Relaxed surfaces of Cd3Cr9S15Te (P1)

Miller indices refer to the conventional cell with roughly a = 7.2 Å, b = 7.3 Å, c = 10.4 Å, alpha = 90.0°, beta = 89.7°, gamma = 88.1°. A slab's termination, or an adsorbate's site, needn't be the most stable one. Unless it was free, the lattice is the bulk crystal's, which may come from another functional.

A (100) slab (6 Cd, 18 Cr, 30 S and 2 Te atoms, net moment 56 μB), relaxed in r2SCAN with the first 25 atoms held:
56
Lattice="7.2669 0 0 0.0136 10.4276 0 0 0 27.3336" pbc="T T F"
S 0.12 1.582 10.921
Cr 0.168 4.026 11.031
Cr 3.808 9.136 10.999
S 3.892 6.687 11.135
S 0.198 6.435 11.224
Cd 3.848 2.93 12.432
S 1.772 4.187 12.807
Cr 2.027 6.563 12.814
Cr 5.672 6.568 12.83
S 2.246 8.959 12.844
S 5.459 8.96 12.79
Cd 0.207 0.039 12.903
S 5.911 4.194 12.86
S 0.233 6.431 14.43
S 3.807 6.642 14.507
Te 3.94 1.306 14.638
Cr 3.894 9.067 14.624
Cr 0.253 4.016 14.683
S 0.289 1.593 14.894
S 1.99 3.867 16.4
Cd 0.32 7.93 16.438
S 5.563 9.386 16.4
Cr 2.063 1.41 16.502
Cr 3.944 5.27 16.472
S 2.347 9.383 16.472
S 6.881 5.962 7.035
Te 3.733 1.192 7.16
S 0.103 1.62 7.597
S 3.227 6.84 7.566
Cr 3.683 9.029 7.811
Cr 7.19 3.954 7.853
Cd 0.24 7.512 8.862
Cr 5.617 1.333 9.187
Cr 1.871 1.384 9.191
S 1.814 3.869 9.218
Cr 3.74 5.361 9.158
S 5.469 9.31 9.214
S 2.019 9.382 9.334
S 5.564 3.821 9.452
S 3.755 1.145 10.712
Cr 5.812 1.422 16.539
S 5.911 3.878 16.598
S 3.942 1.205 18.077
S 0.327 1.597 18.185
S 4.132 6.784 18.208
Cr 4.022 9.202 18.281
Cr 0.392 4.024 18.371
S 0.422 6.408 18.41
Cd 4.113 3.218 19.47
Cd 0.453 9.951 19.508
Cr 2.341 6.558 19.662
Cr 5.84 6.604 19.745
S 2.035 4.299 20.116
S 2.505 8.84 20.121
S 5.613 8.896 20.078
S 6.132 4.331 20.214

A (100) slab (6 Cd, 18 Cr, 30 S and 2 Te atoms, net moment 56 μB), relaxed in r2SCAN with the first 25 atoms held:
56
Lattice="7.2669 0 0 0.0136 10.4276 0 0 0 27.3336" pbc="T T F"
S 0.12 1.582 10.921
Cr 0.168 4.026 11.031
Cr 3.808 9.136 10.999
S 3.892 6.687 11.135
S 0.198 6.435 11.224
Cd 3.848 2.93 12.432
S 1.772 4.187 12.807
Cr 2.027 6.563 12.814
Cr 5.672 6.568 12.83
S 2.246 8.959 12.844
S 5.459 8.96 12.79
Cd 0.207 0.039 12.903
S 5.911 4.194 12.86
S 0.233 6.431 14.43
S 3.807 6.642 14.507
Te 3.94 1.306 14.638
Cr 3.894 9.067 14.624
Cr 0.253 4.016 14.683
S 0.289 1.593 14.894
S 1.99 3.867 16.4
Cd 0.32 7.93 16.438
S 5.563 9.386 16.4
Cr 2.063 1.41 16.502
Cr 3.944 5.27 16.472
S 2.347 9.383 16.472
S 7.002 5.979 7.02
Te 3.734 1.191 7.158
S 3.306 6.841 7.549
S 0.104 1.619 7.598
Cr 7.237 3.962 7.841
Cr 3.689 9.029 7.815
Cd 0.201 7.534 8.878
Cr 5.618 1.339 9.189
Cr 1.871 1.379 9.192
S 1.834 3.866 9.23
Cr 3.757 5.36 9.156
S 5.471 9.318 9.221
S 2.021 9.373 9.331
S 5.587 3.823 9.43
S 3.754 1.146 10.712
Cr 5.812 1.422 16.538
S 5.912 3.879 16.592
S 3.942 1.205 18.077
S 0.326 1.598 18.184
S 4.118 6.781 18.212
Cr 4.018 9.202 18.282
Cr 0.39 4.024 18.369
S 0.417 6.408 18.408
Cd 4.104 3.221 19.468
Cd 0.446 9.954 19.51
Cr 2.328 6.561 19.672
Cr 5.834 6.602 19.743
S 2.028 4.3 20.12
S 2.499 8.844 20.123
S 5.609 8.893 20.079
S 6.126 4.331 20.212
